Relaxed crystal structures

Y2Cu2O5 (P42/m), relaxed in r2SCAN+U:
{"group": "P4_2/m", "cell": {"a": 6.286, "c": 5.4}, "sites": [["Y", "4j", 0.2617, 0.1051, 0], ["Cu", "4j", 0.3048, 0.5894, 0], ["O", "8k", 0.2006, 0.3986, 0.2594], ["O", "2e", 0, 0, 0.25]]}
